Relaxed point defects in Li4Mg2GeSi3Te4S8 (P1)

Each is one defect in a periodic cell, named by the atoms that it adds and removes. Nearby atoms may have rearranged, and its site needn't be the most stable one. Unless it was free, the lattice is the bulk crystal's, which may come from another functional.

One S vacancy (Ge3Li12Mg6S23Si9Te12, charge +2), loosely relaxed in r2SCAN:
65
Lattice="-8.3971 -6.4899 0.0004 -2.5108 3.2492 -12.249 3.3282 -12.9833 0.0034" pbc="T T T"
S -2.426 0.65 -12.029
S -4.036 -5.776 -11.94
Te -1.048 -5.956 -10.369
Te -2.715 -12.275 -10.316
Li -2.714 -9.342 -10.306
S -5.091 -8.781 -10.25
Te -7.68 -5.803 -10.348
Li -7.629 -2.903 -10.296
Li -1.108 -2.922 -10.283
S -3.465 -2.358 -10.257
Ge -3.537 -0.13 -10.305
S -6.734 -15.431 -10.213
Ge -5.183 -6.529 -10.206
Ge -7.151 -13.371 -9.723
S -8.472 -8.78 -8.154
S -1.753 -8.775 -8.097
Si -8.544 -6.65 -8.101
S -6.724 -2.277 -8.122
Si -3.431 -13.151 -8.041
Li 0.585 -9.562 -7.967
Li -6.101 -9.211 -8.046
Si -1.868 -6.654 -8.002
Li -4.333 -2.856 -8.019
Te -2.563 0.614 -7.998
Te -5.853 -12.232 -7.939
Te -4.245 -5.805 -7.899
S -7.516 -5.863 -6.455
S -2.478 -12.333 -6.376
S -0.761 -5.812 -6.448
Mg -7.713 -3.439 -6.18
Mg -2.699 -9.902 -6.108
Mg -0.99 -3.379 -6.122
S -6.652 -15.554 -5.897
S -4.995 -9.108 -5.885
S -3.275 -2.572 -5.845
S -3.038 -15.704 -4.23
Li -3.023 -13.273 -4.208
Te 0.957 -12.337 -4.171
Si -5.994 -9.804 -4.181
Si 0.728 -9.803 -4.224
S -1.306 -9.184 -4.203
Li -7.973 -6.792 -4.212
Li -1.319 -6.739 -4.239
Si -4.315 -3.315 -4.192
Te -5.774 -12.336 -4.121
S -8.041 -9.232 -4.137
Te -4.129 -5.848 -4.13
Li -4.077 -16.625 -2.331
S -2.149 -12.329 -2.12
Si -6.885 -13.047 -1.963
Si -0.122 -13.019 -1.97
Li -2.019 -9.851 -2.001
Te -4.926 -9.096 -1.984
Te 1.709 -9.092 -1.965
S -7.211 -5.995 -1.968
S -0.525 -5.968 -2.039
Li -0.544 -3.508 -1.963
Si -5.151 -6.559 -1.919
Te -3.384 -2.576 -1.939
S 0.849 -12.324 -0.252
S -5.922 -12.43 -0.201
Mg -3.545 -12.313 -0.176
S -4.154 -5.817 -0.24
Mg -1.851 -6.619 -0.048
Mg -0.216 -0.21 -0.047

One S vacancy (Ge3Li12Mg6S23Si9Te12, charge -2), loosely relaxed in r2SCAN:
65
Lattice="-8.3971 -6.4899 0.0004 -2.5108 3.2492 -12.249 3.3282 -12.9833 0.0034" pbc="T T T"
Mg -4.258 -3.471 -12.176
S -4.215 -5.907 -12.088
S -2.438 0.711 -12.08
Mg -5.822 -10.294 -11.955
Ge -6.804 -12.742 -10.572
Te -3.377 -12.177 -10.619
S -6.769 -15.07 -10.45
Li -7.792 -2.747 -10.381
Li -2.715 -9.416 -10.271
Ge -5.242 -6.62 -10.271
S -3.371 -2.357 -10.255
Ge -3.741 0.011 -10.274
Te -7.705 -5.783 -10.222
Te -1.051 -5.607 -10.195
Li -1.026 -2.722 -10.238
S -5.074 -8.858 -10.131
Si -3.777 -12.958 -8.237
Li 0.813 -9.151 -8.174
Li -4.449 -2.842 -8.174
S -6.862 -2.131 -8.197
S -1.652 -8.698 -8.111
Te -6.224 -12.372 -7.969
Li -6.105 -9.479 -7.999
S -8.398 -8.65 -8.01
Si -1.828 -6.562 -8.037
Te -4.261 -5.846 -7.98
Si -8.47 -6.506 -7.897
Te -2.359 0.845 -7.887
S -2.586 -12.233 -6.633
S -0.948 -5.825 -6.261
S -7.36 -5.75 -6.264
Mg -4.41 -16.322 -6.216
Mg -2.672 -9.842 -6.184
Mg -1.002 -3.393 -6.145
S -4.988 -9.068 -5.856
S -3.305 -2.582 -5.94
S -6.691 -15.498 -5.765
S -2.989 -15.645 -4.254
Li -2.853 -13.175 -4.314
Te 0.783 -12.423 -4.156
Si 0.695 -9.869 -4.158
Si -5.994 -9.818 -4.184
Li -8.071 -6.804 -4.197
Si -4.277 -3.304 -4.24
Te -5.714 -12.353 -4.107
S -8.056 -9.273 -4.135
S -1.375 -9.319 -4.078
Li -1.279 -6.84 -4.08
Te -4.061 -5.854 -4.138
Li -3.986 -16.583 -2.322
Te -4.985 -9.12 -1.975
Si -5.129 -6.571 -1.955
S -7.177 -5.962 -2.045
Te -3.24 -2.679 -2.003
Si -6.707 -13.135 -1.882
Si -0.14 -13.118 -1.87
Li -2.302 -10.215 -1.903
Te 1.758 -9.201 -1.912
S -0.351 -6.038 -1.922
Li -0.399 -3.555 -1.886
S -2.235 -12.707 -1.844
S -4.086 -5.895 -0.282
S -5.608 -12.586 -0.188
S 0.884 -12.329 -0.235
Mg -0.119 -0.171 -0.022

One S vacancy (Ge3Li12Mg6S23Si9Te12, charge +1, atomic moments summing to 0.6 μB), loosely relaxed in r2SCAN:
65
Lattice="-8.3971 -6.4899 0.0004 -2.5108 3.2492 -12.249 3.3282 -12.9833 0.0034" pbc="T T T"
Mg -2.688 3.048 -12.247
S -4.147 -5.824 -12.022
S -2.453 0.638 -12.048
Ge -6.835 -13.184 -10.251
Te -2.706 -12.253 -10.288
Li -2.678 -9.309 -10.299
Te -0.944 -5.854 -10.289
Te -7.666 -5.824 -10.309
Li -1.1 -2.967 -10.253
Li -7.725 -2.916 -10.287
Ge -3.542 -0.131 -10.305
S -6.775 -15.429 -10.217
S -5.073 -8.809 -10.225
Ge -5.166 -6.555 -10.211
S -3.462 -2.361 -10.247
S -8.464 -8.781 -8.124
S -1.742 -8.765 -8.084
Si -8.536 -6.653 -8.069
S -6.737 -2.255 -8.124
Si -3.482 -13.115 -8.015
Te -5.898 -12.326 -7.976
Li -6.098 -9.398 -8.046
Li 0.621 -9.417 -8.032
Si -1.761 -6.639 -8.018
Te -4.157 -5.779 -7.955
Li -4.361 -2.845 -8.024
Te -2.547 0.643 -8.021
S -2.481 -12.325 -6.354
S -7.516 -5.854 -6.421
S -0.768 -5.831 -6.362
Mg -7.716 -3.428 -6.193
Mg -2.715 -9.897 -6.115
Mg -0.995 -3.401 -6.115
S -6.656 -15.556 -5.883
S -5.009 -9.071 -5.875
S -3.281 -2.576 -5.847
S -3.048 -15.708 -4.222
Li -3.049 -13.272 -4.213
Te 0.938 -12.339 -4.157
Si -6.011 -9.792 -4.186
Si 0.724 -9.805 -4.213
S -1.316 -9.201 -4.188
Li -7.996 -6.791 -4.204
Li -1.344 -6.76 -4.194
Si -4.321 -3.308 -4.19
Te -5.797 -12.328 -4.111
S -8.063 -9.231 -4.126
Te -4.141 -5.842 -4.116
Li -4.069 -16.614 -2.295
S -2.16 -12.364 -2.11
Si -0.122 -13.028 -1.957
Li -2.1 -9.893 -2.023
Te -4.952 -9.099 -1.983
S -7.224 -5.996 -1.975
S -0.533 -5.979 -2.011
Li -0.57 -3.52 -1.958
Si -6.888 -13.05 -1.945
Te 1.697 -9.099 -1.948
Si -5.165 -6.557 -1.908
Te -3.387 -2.591 -1.931
S 0.866 -12.32 -0.258
S -5.912 -12.417 -0.196
S -4.166 -5.821 -0.229
Mg -3.529 -12.345 -0.144
Mg -1.867 -6.654 -0.02

One Te vacancy (Ge3Li12Mg6S24Si9Te11, charge +2), loosely relaxed in r2SCAN:
65
Lattice="-8.3971 -6.4899 0.0004 -2.5108 3.2492 -12.249 3.3282 -12.9833 0.0034" pbc="T T T"
S -4.173 -5.831 -12.059
S -3.165 0.775 -12.089
S -5.653 -12.384 -11.973
Li -2.742 -8.82 -10.529
Ge -6.905 -13.175 -10.364
Ge -5.294 -6.636 -10.365
Te -0.984 -5.89 -10.352
Li -7.824 -2.807 -10.413
Ge -2.452 -0.3 -10.399
S -5.159 -8.852 -10.276
Li -0.77 -3.092 -10.252
S -3.096 -2.401 -10.282
S -6.843 -15.394 -10.205
Te -7.901 -5.877 -10.212
S -1.865 -8.769 -8.17
S -6.782 -2.209 -8.178
Te -6 -12.184 -8.06
Si -1.897 -6.638 -8.094
Te -4.307 -5.744 -8.101
Li -4.257 -2.655 -8.079
Li 0.527 -9.375 -8.03
Li -5.995 -9.172 -7.982
S -8.406 -8.786 -8.006
Te -2.552 0.61 -7.977
Si -8.524 -6.677 -7.867
Si -3.846 -13.236 -7.635
S -2.495 -12.296 -6.437
S -0.871 -5.858 -6.449
S -7.431 -5.848 -6.315
Mg -2.744 -9.803 -6.095
Mg -7.754 -3.447 -6.113
Mg -1.026 -3.434 -6.052
S -6.691 -15.552 -5.916
S -3.309 -2.594 -5.862
S -5.02 -9.048 -5.783
S -3.083 -15.699 -4.19
Li -3.08 -13.259 -4.154
Te 0.899 -12.339 -4.239
Si 0.701 -9.805 -4.225
S -1.344 -9.211 -4.162
Li -1.324 -6.767 -4.194
Si -4.365 -3.321 -4.204
Te -5.833 -12.322 -4.143
Si -6.046 -9.793 -4.111
S -8.092 -9.206 -4.092
Li -8.019 -6.758 -4.101
Te -4.113 -5.851 -4.123
S -2.226 -12.437 -2.052
Si -0.19 -13.05 -2.034
Li -2.227 -9.994 -1.997
Te 1.739 -9.108 -2.014
S -0.477 -5.991 -2.011
S -7.156 -5.919 -1.957
Li -0.578 -3.573 -2.011
Te -3.388 -2.592 -1.993
Li -3.837 -16.458 -1.948
Si -6.831 -13.072 -1.937
Te -4.999 -9.075 -1.898
Si -5.115 -6.53 -1.889
S 0.863 -12.276 -0.4
S -5.788 -12.387 -0.25
S -4.073 -5.832 -0.197
Mg -3.491 -13.222 -0.073
Mg 3.157 -13.065 -0.059
Mg -1.758 -6.637 -0.023

One Te vacancy (Ge3Li12Mg6S24Si9Te11, charge -2), loosely relaxed in r2SCAN:
65
Lattice="-8.3971 -6.4899 0.0004 -2.5108 3.2492 -12.249 3.3282 -12.9833 0.0034" pbc="T T T"
Mg -6.023 -9.941 -12.225
Mg -4.348 -3.434 -12.212
S -4.179 -5.866 -12.055
S -2.267 0.677 -12.063
S -5.743 -12.336 -12.014
Ge -3.945 0.002 -10.53
S -6.793 -15.334 -10.25
Li -2.731 -9.114 -10.312
Ge -5.251 -6.608 -10.27
Te -7.74 -5.858 -10.326
Te -0.934 -5.784 -10.281
Li -1.116 -2.758 -10.313
S -3.432 -2.329 -10.309
Ge -6.821 -13.088 -10.221
S -5.117 -8.854 -10.209
Li -7.737 -2.921 -10.217
Si -3.232 -12.947 -8.311
Li -4.392 -2.795 -8.163
Li -6.143 -9.49 -8.062
Li 0.661 -9.493 -8.071
S -1.732 -8.753 -8.085
S -8.494 -8.728 -8.106
Si -8.668 -6.586 -8.051
S -6.725 -2.215 -8.128
Te -2.656 0.637 -8.083
Te -5.854 -12.313 -7.99
Si -1.8 -6.616 -8.049
Te -4.207 -5.789 -8.019
S -7.564 -5.788 -6.438
S -0.854 -5.82 -6.352
S -2.64 -12.279 -6.284
Mg -7.689 -3.332 -6.213
Mg -2.717 -9.911 -6.104
Mg -1.028 -3.382 -6.141
S -6.69 -15.544 -5.866
S -5.024 -9.038 -5.896
S -3.326 -2.586 -5.873
Li -3 -13.271 -4.182
Si -6.013 -9.79 -4.218
Si 0.701 -9.802 -4.199
S -8.067 -9.219 -4.155
Li -1.329 -6.761 -4.157
Li -8.033 -6.742 -4.237
Si -4.317 -3.302 -4.179
S -3.048 -15.739 -4.134
Te -5.804 -12.334 -4.115
Te 0.879 -12.347 -4.125
S -1.348 -9.206 -4.127
Te -4.108 -5.841 -4.113
S -2.186 -12.483 -1.963
Li -2.211 -10.031 -1.969
Te -4.961 -9.094 -2.018
Te 1.735 -9.106 -1.976
S -0.51 -5.972 -1.979
S -7.206 -5.948 -2.024
Te -3.262 -2.623 -1.958
Li -3.863 -16.482 -1.917
Si -0.137 -13.07 -1.907
Si -6.863 -13.047 -1.922
Si -5.168 -6.55 -1.916
Li -0.385 -3.485 -1.889
S -5.821 -12.38 -0.236
S 0.893 -12.421 -0.205
S -4.164 -5.868 -0.219
Mg -0.09 -0.234 -0.021

One Te vacancy (Ge3Li12Mg6S24Si9Te11, charge +1, atomic moments summing to 0.6 μB), loosely relaxed in r2SCAN:
65
Lattice="-8.3971 -6.4899 0.0004 -2.5108 3.2492 -12.249 3.3282 -12.9833 0.0034" pbc="T T T"
S -4.125 -5.829 -12.072
S -5.661 -12.358 -11.987
S -3.321 0.781 -12.044
Li -2.704 -8.832 -10.466
Ge -2.343 -0.401 -10.507
Ge -6.877 -13.192 -10.371
Li -7.791 -2.906 -10.4
S -5.109 -8.811 -10.25
Ge -5.206 -6.575 -10.32
Te -0.952 -5.898 -10.317
Li -0.961 -3.081 -10.261
S -3.293 -2.444 -10.288
S -6.809 -15.408 -10.232
Te -7.722 -5.826 -10.239
S -6.794 -2.229 -8.158
Te -5.949 -12.171 -8.09
Li 0.583 -9.474 -8.055
S -8.441 -8.765 -8.07
S -1.789 -8.775 -8.126
Li -4.272 -2.674 -8.088
Te -2.551 0.608 -8.058
Li -6.036 -9.125 -8.011
Si -1.822 -6.642 -8.04
Te -4.206 -5.756 -8.045
Si -8.539 -6.637 -7.943
Si -3.825 -13.253 -7.624
S -2.473 -12.314 -6.424
S -7.431 -5.861 -6.355
S -0.791 -5.84 -6.405
Mg -2.724 -9.82 -6.088
Mg -7.774 -3.474 -6.118
Mg -1.023 -3.404 -6.091
S -6.705 -15.562 -5.904
S -3.319 -2.588 -5.872
S -5.013 -9.072 -5.827
S -3.101 -15.694 -4.202
Te 0.859 -12.351 -4.228
Si 0.689 -9.811 -4.209
Li -1.334 -6.748 -4.178
Si -4.378 -3.306 -4.213
Li -3.068 -13.256 -4.133
Te -5.821 -12.316 -4.125
Si -6.044 -9.787 -4.143
S -8.09 -9.203 -4.115
S -1.357 -9.202 -4.138
Li -8.046 -6.748 -4.137
Te -4.139 -5.846 -4.136
Si -0.193 -13.031 -1.996
S -2.242 -12.445 -2.013
Li -2.242 -10.001 -1.97
Te 1.74 -9.09 -2.008
S -0.478 -5.953 -2.009
S -7.199 -5.925 -1.966
Li -0.555 -3.506 -1.96
Te -3.396 -2.585 -2.003
Li -3.841 -16.455 -1.95
Si -6.84 -13.056 -1.925
Te -5.024 -9.072 -1.928
Si -5.155 -6.528 -1.907
S 0.85 -12.249 -0.362
S -5.824 -12.385 -0.217
S -4.112 -5.832 -0.225
Mg -0.202 -0.145 -0.059
Mg -3.508 -13.183 -0.013
Mg -1.795 -6.646 -0.038

One Te vacancy (Ge3Li12Mg6S24Si9Te11, charge -1, atomic moments summing to 0.6 μB), loosely relaxed in r2SCAN:
65
Lattice="-8.3971 -6.4899 0.0004 -2.5108 3.2492 -12.249 3.3282 -12.9833 0.0034" pbc="T T T"
Mg -4.344 -3.396 -12.216
Mg -2.67 3.004 -12.232
S -5.721 -12.338 -12.059
S -4.149 -5.828 -12.059
S -2.565 0.641 -11.911
Li -2.722 -8.891 -10.381
Ge -6.811 -13.103 -10.297
S -5.119 -8.826 -10.254
Ge -5.243 -6.584 -10.303
Te -7.737 -5.832 -10.311
Te -0.905 -5.762 -10.289
Li -7.738 -2.935 -10.281
Li -1.111 -2.704 -10.32
S -6.779 -15.338 -10.25
S -3.472 -2.353 -10.226
Ge -4.017 -0.076 -10.231
Si -3.288 -13.089 -8.24
Te -5.763 -12.276 -8.098
Li 0.666 -9.476 -8.068
Li -6.091 -9.39 -8.074
S -1.714 -8.753 -8.126
S -8.459 -8.734 -8.1
Si -1.771 -6.617 -8.062
Li -4.369 -2.939 -8.09
S -6.711 -2.271 -8.145
Si -8.592 -6.595 -8.026
Te -4.198 -5.835 -8.012
Te -2.572 0.646 -7.991
S -2.509 -12.298 -6.413
S -7.494 -5.806 -6.408
S -0.807 -5.823 -6.377
Mg -2.706 -9.895 -6.152
Mg -7.707 -3.369 -6.173
Mg -1.015 -3.384 -6.13
S -6.682 -15.534 -5.873
S -5.011 -9.073 -5.88
S -3.324 -2.603 -5.872
Li -2.984 -13.26 -4.222
Te 0.874 -12.352 -4.157
Si -6.021 -9.798 -4.195
Si 0.694 -9.807 -4.214
S -1.359 -9.215 -4.167
Li -8.034 -6.752 -4.206
Li -1.335 -6.757 -4.171
Si -4.326 -3.305 -4.174
S -3.055 -15.719 -4.143
Te -5.81 -12.336 -4.141
S -8.072 -9.223 -4.134
Te -4.133 -5.845 -4.115
S -2.199 -12.46 -2.005
Li -2.212 -10.006 -1.975
Te -4.994 -9.101 -1.974
Te 1.715 -9.107 -1.989
S -7.234 -5.983 -1.978
S -0.504 -5.966 -1.985
Te -3.277 -2.603 -1.961
Li -3.894 -16.507 -1.946
Si -6.859 -13.055 -1.936
Si -0.15 -13.048 -1.936
Si -5.184 -6.555 -1.909
Li -0.439 -3.489 -1.853
S -5.827 -12.384 -0.245
S 0.875 -12.36 -0.247
S -4.161 -5.855 -0.225
Mg -3.512 -13.183 -0.019

One Mg vacancy (Ge3Li12Mg5S24Si9Te12, charge -1, atomic moments summing to 0.6 μB), relaxed in r2SCAN:
65
Lattice="-8.3971 -6.4899 0.0004 -2.5108 3.2492 -12.249 3.3282 -12.9833 0.0034" pbc="T T T"
S -5.843 -12.328 -12.074
S -4.128 -5.785 -12.022
S -2.394 0.707 -12.028
Te -7.707 -5.893 -10.369
Li -1.086 -2.905 -10.361
Ge -6.879 -13.091 -10.287
Te -2.616 -12.216 -10.319
Li -2.681 -9.337 -10.287
S -5.071 -8.836 -10.263
Ge -5.208 -6.599 -10.279
Te -0.979 -5.826 -10.311
Ge -3.497 -0.076 -10.284
S -6.804 -15.323 -10.223
Li -7.737 -2.871 -10.213
S -3.445 -2.316 -10.241
S -8.476 -8.864 -8.194
Si -3.462 -13.157 -8.091
Te -5.864 -12.256 -8.051
Li -6.087 -9.383 -8.096
S -1.721 -8.745 -8.087
Si -8.474 -6.727 -8.064
S -6.799 -2.227 -8.086
Si -1.825 -6.619 -8.04
Te -4.239 -5.816 -7.975
Li -4.483 -2.816 -7.987
Te -2.477 0.654 -7.989
Li 0.725 -9.288 -7.933
S -7.485 -5.827 -6.538
S -2.485 -12.279 -6.433
S -0.819 -5.831 -6.378
Mg -1.015 -3.397 -6.151
Mg -2.719 -9.878 -6.124
S -5.023 -9.078 -5.901
S -3.282 -2.574 -5.847
S -6.692 -15.559 -5.726
Li -2.942 -13.366 -4.277
Li -7.934 -6.693 -4.338
S -3.019 -15.744 -4.155
Te -5.81 -12.375 -4.164
Si -6.03 -9.818 -4.225
Si 0.584 -9.755 -4.167
S -8.066 -9.206 -4.177
Li -1.354 -6.779 -4.171
Si -4.359 -3.269 -4.165
Te 0.897 -12.31 -4.134
S -1.482 -9.224 -4.075
Te -4.081 -5.83 -4.101
Li -3.895 -16.486 -2.045
S -2.184 -12.487 -2.005
Te -5.015 -9.118 -1.992
S -7.228 -5.981 -2.032
S -0.509 -5.936 -1.997
Li -0.428 -3.48 -1.957
Te -3.189 -2.572 -1.992
Si -6.871 -13.062 -1.94
Si -0.125 -13.03 -1.908
Li -2.241 -10.037 -1.901
Te 1.64 -9.101 -1.924
Si -5.181 -6.557 -1.944
S -5.834 -12.335 -0.266
S 0.885 -12.293 -0.23
S -4.204 -5.868 -0.223
Mg -3.525 -13.16 -0.022
Mg -1.875 -6.616 -0.014
Mg -0.137 -0.129 -0.019

One Si vacancy (Ge3Li12Mg6S24Si8Te12, charge -4), loosely relaxed in r2SCAN:
65
Lattice="-8.3971 -6.4899 0.0004 -2.5108 3.2492 -12.249 3.3282 -12.9833 0.0034" pbc="T T T"
S -5.892 -12.433 -12.115
S -4.163 -5.861 -12.058
S -2.396 0.748 -12.12
Te -2.659 -12.286 -10.373
S -3.379 -2.308 -10.374
Ge -3.486 -0.082 -10.424
Ge -6.858 -13.111 -10.291
Li -2.817 -9.37 -10.33
S -5.178 -8.963 -10.335
Li -0.993 -2.817 -10.289
S -6.822 -15.356 -10.151
Te -7.58 -5.803 -10.249
Te -0.923 -5.742 -10.179
Li -7.747 -2.956 -10.222
Ge -5.004 -6.666 -10.13
Si -3.455 -13.073 -8.074
Li -6.044 -9.413 -8.119
Li 0.376 -9.44 -8.094
S -8.387 -8.719 -8.098
S -1.964 -8.632 -8.094
Si -8.485 -6.586 -8.061
Li -4.213 -2.271 -8.076
S -6.712 -2.206 -8.101
Te -2.571 0.604 -8.073
Te -5.864 -12.29 -8.008
Si -1.817 -6.493 -7.914
Te -4.059 -5.293 -7.872
S -2.494 -12.254 -6.408
S -7.611 -5.694 -6.393
S -0.621 -5.903 -6.308
Mg -1.005 -3.449 -6.164
S -3.337 -3.276 -6.202
Mg -2.818 -9.845 -6.089
Mg -4.499 -16.186 -6.01
S 1.459 -9.127 -5.997
S -5.111 -9.089 -5.871
Li -2.003 -13.889 -4.198
Si -6.111 -9.849 -4.168
Si 0.565 -9.778 -4.221
S -8.134 -9.15 -4.168
Li -7.9 -6.667 -4.163
Te -5.715 -12.347 -4.12
S -1.5 -9.204 -4.134
Li -1.606 -6.706 -4.139
S -3.705 -15.376 -4.025
Te 0.879 -12.309 -4.015
Te -4.195 -5.752 -3.937
Li -6.047 -3.762 -2.481
Te -3.36 -2.513 -2.108
Si -6.931 -13.052 -1.996
S -2.149 -12.426 -1.973
Te 1.545 -9.068 -2.009
S -0.555 -5.864 -2.036
Li -0.727 -3.392 -2.012
Li -2.287 -10.02 -1.934
Te -5.096 -9.254 -1.92
Si -5.135 -6.691 -1.914
S -7.176 -6.002 -1.926
Si -0.125 -13.079 -1.761
S -5.889 -12.469 -0.257
Mg -3.559 -13.256 -0.138
S 0.903 -12.191 -0.134
Mg -1.866 -6.715 -0.085
S -4.19 -6.011 -0.135
Mg 3.173 -13.063 0.001

One Si vacancy (Ge3Li12Mg6S24Si8Te12, charge -3, atomic moments summing to 0.6 μB), loosely relaxed in r2SCAN:
65
Lattice="-8.3971 -6.4899 0.0004 -2.5108 3.2492 -12.249 3.3282 -12.9833 0.0034" pbc="T T T"
S -5.859 -12.403 -12.068
S -2.38 0.703 -12.139
S -4.143 -5.868 -12.016
Te -2.63 -12.278 -10.373
Li -2.789 -9.351 -10.37
S -3.355 -2.327 -10.351
Ge -3.46 -0.103 -10.416
Ge -6.877 -13.131 -10.284
S -5.152 -8.962 -10.313
Li -0.965 -2.814 -10.304
S -6.828 -15.374 -10.184
Te -7.568 -5.807 -10.25
Te -0.933 -5.761 -10.226
Li -7.738 -2.955 -10.22
Ge -5.004 -6.667 -10.087
Si -3.454 -13.074 -8.094
Li 0.399 -9.46 -8.094
Li -6.024 -9.422 -8.106
S -8.36 -8.724 -8.108
S -1.94 -8.626 -8.115
Si -8.466 -6.591 -8.055
Li -4.203 -2.323 -8.059
S -6.693 -2.205 -8.095
Te -2.547 0.597 -8.077
Te -5.863 -12.317 -8.012
Si -1.79 -6.49 -7.935
Te -4.03 -5.289 -7.83
S -2.499 -12.196 -6.445
S -7.582 -5.714 -6.38
S -0.571 -5.915 -6.341
Mg -0.95 -3.465 -6.182
S -3.284 -3.303 -6.175
Mg -2.813 -9.792 -6.113
Mg -4.46 -16.21 -6.014
S 1.49 -9.166 -5.98
S -5.098 -9.003 -5.85
Li -2.782 -13.33 -4.228
Si -6.09 -9.797 -4.161
Si 0.575 -9.838 -4.228
Li -8.007 -6.67 -4.167
Li -1.535 -6.732 -4.165
Te 0.835 -12.4 -4.112
Te -5.759 -12.317 -4.135
S -8.128 -9.16 -4.146
S -1.48 -9.238 -4.131
S -3.581 -15.425 -4.045
Te -4.106 -5.562 -3.92
Li -3.042 -16.62 -2.184
Si -6.916 -13.095 -1.994
S -2.179 -12.451 -1.975
Te 1.587 -9.122 -2.03
S -7.156 -5.991 -1.956
S -0.544 -5.929 -2.039
Li -0.707 -3.465 -2.006
Te -3.418 -2.707 -1.963
Si -0.176 -13.188 -1.9
Li -2.202 -10.029 -1.899
Te -5.014 -9.175 -1.95
Si -5.1 -6.615 -1.911
S -5.873 -12.438 -0.289
S 0.876 -12.357 -0.258
Mg -3.56 -13.233 -0.091
Mg -1.836 -6.731 -0.05
S -4.152 -5.964 -0.139
Mg -0.138 -0.13 -0.038

One Ge vacancy (Ge2Li12Mg6S24Si9Te12, charge -4), loosely relaxed in r2SCAN:
65
Lattice="-8.3971 -6.4899 0.0004 -2.5108 3.2492 -12.249 3.3282 -12.9833 0.0034" pbc="T T T"
Mg -6.099 -9.961 -12.242
S -4.215 -6.004 -12.154
Mg -4.214 -3.546 -12.111
S -5.875 -12.353 -12.032
Li -2.302 -0.863 -10.584
S -6.761 -15.383 -10.27
Ge -6.992 -13.138 -10.272
Li -2.725 -9.618 -10.315
S -5.092 -8.94 -10.26
Ge -5.204 -6.694 -10.314
Li -7.68 -2.838 -10.263
Te -0.908 -5.408 -10.174
Te -2.315 -12.344 -10.145
Te -7.672 -5.826 -10.132
S -3.14 -3.008 -10.145
Li -4.252 -2.219 -8.276
Li 0.669 -9.655 -8.157
S -1.654 -8.735 -8.195
Si -3.492 -13.023 -8.135
Li -6.036 -9.47 -8.066
Si -1.807 -6.592 -8.108
S -6.746 -2.203 -8.061
Te -2.466 0.535 -8.083
Te -5.956 -12.362 -8.001
S -8.298 -8.724 -7.964
Te -4.223 -5.96 -8.017
Si -8.508 -6.623 -7.833
S -2.598 -12.274 -6.34
S -0.91 -5.829 -6.348
Mg -2.664 -9.865 -6.235
S -7.393 -5.769 -6.233
Mg -1.022 -3.385 -6.173
Mg -7.698 -3.368 -6.138
S -6.702 -15.574 -5.907
S -4.968 -9.059 -5.866
S -3.344 -2.622 -5.889
Li -3.042 -13.241 -4.194
Te 0.847 -12.392 -4.162
Te -5.827 -12.347 -4.183
Si -5.999 -9.808 -4.206
Si 0.706 -9.84 -4.232
S -1.355 -9.263 -4.189
S -8.054 -9.25 -4.162
Li -1.362 -6.804 -4.18
Si -4.327 -3.269 -4.169
S -3.06 -15.686 -4.118
Li -8.044 -6.77 -4.131
Te -4.096 -5.815 -4.091
Si -6.853 -13.065 -1.956
S -2.205 -12.547 -1.99
Li -2.284 -10.109 -2.043
Te -4.972 -9.112 -1.992
Te 1.743 -9.127 -2.022
S -0.518 -6.065 -2.013
S -7.164 -5.929 -1.983
Li -0.447 -3.574 -1.984
Te -3.248 -2.625 -1.964
Li -3.879 -16.489 -1.931
Si -0.127 -13.059 -1.898
Si -5.138 -6.565 -1.896
S -5.866 -12.387 -0.28
S 0.868 -12.288 -0.241
S -4.064 -5.944 -0.225
S -0.079 -2.566 -0.017
Mg -0.147 -0.286 -0.019

One Ge vacancy (Ge2Li12Mg6S24Si9Te12, charge -3, atomic moments summing to 0.6 μB), loosely relaxed in r2SCAN:
65
Lattice="-8.3971 -6.4899 0.0004 -2.5108 3.2492 -12.249 3.3282 -12.9833 0.0034" pbc="T T T"
S -4.214 -6.012 -12.153
Mg -2.685 2.943 -12.201
Mg -4.196 -3.56 -12.136
S -5.845 -12.36 -12.047
S -2.884 0.627 -11.971
Li -1.926 -1.057 -10.557
Ge -7.001 -13.143 -10.294
Te -2.325 -12.346 -10.311
Li -2.734 -9.511 -10.329
S -5.126 -8.929 -10.257
Ge -5.233 -6.687 -10.332
Li -7.68 -2.829 -10.286
S -6.745 -15.394 -10.248
Te -0.907 -5.32 -10.178
S -3.055 -3.08 -10.166
Te -7.702 -5.797 -10.137
Si -3.367 -13.057 -8.161
S -1.671 -8.686 -8.218
Li -4.26 -2.831 -8.2
Te -5.807 -12.322 -8.089
Li 0.661 -9.619 -8.132
Li -6.065 -9.417 -8.057
Si -1.809 -6.538 -8.126
S -6.661 -2.224 -8.101
S -8.346 -8.693 -7.972
Te -4.259 -5.971 -8.005
Te -2.513 0.561 -8.045
Si -8.56 -6.59 -7.835
S -2.495 -12.248 -6.408
S -0.862 -5.804 -6.383
S -7.422 -5.739 -6.255
Mg -4.379 -16.319 -6.153
Mg -2.669 -9.824 -6.244
Mg -1.016 -3.364 -6.144
S -6.7 -15.525 -5.913
S -4.988 -9.064 -5.853
S -3.347 -2.616 -5.88
Li -3.011 -13.229 -4.238
Te 0.839 -12.358 -4.176
Te -5.841 -12.345 -4.195
Si -6.022 -9.812 -4.192
Si 0.704 -9.806 -4.242
S -1.36 -9.233 -4.201
Li -1.349 -6.766 -4.198
Si -4.346 -3.284 -4.177
S -3.073 -15.687 -4.124
S -8.073 -9.236 -4.116
Li -8.046 -6.749 -4.139
Te -4.129 -5.829 -4.092
Li -2.291 -10.096 -2.054
Si -6.857 -13.051 -1.961
S -2.215 -12.528 -2.009
Te -5.001 -9.126 -1.967
Te 1.718 -9.114 -2.012
S -0.516 -6.02 -2.01
Te -3.274 -2.602 -1.983
Li -3.906 -16.52 -1.93
Si -0.139 -13.034 -1.918
Si -5.141 -6.579 -1.879
S -7.187 -5.991 -1.93
Li -0.496 -3.524 -1.866
S -5.867 -12.355 -0.283
S 0.871 -12.29 -0.25
S -4.047 -5.938 -0.225
Mg -3.59 -13.212 -0.01
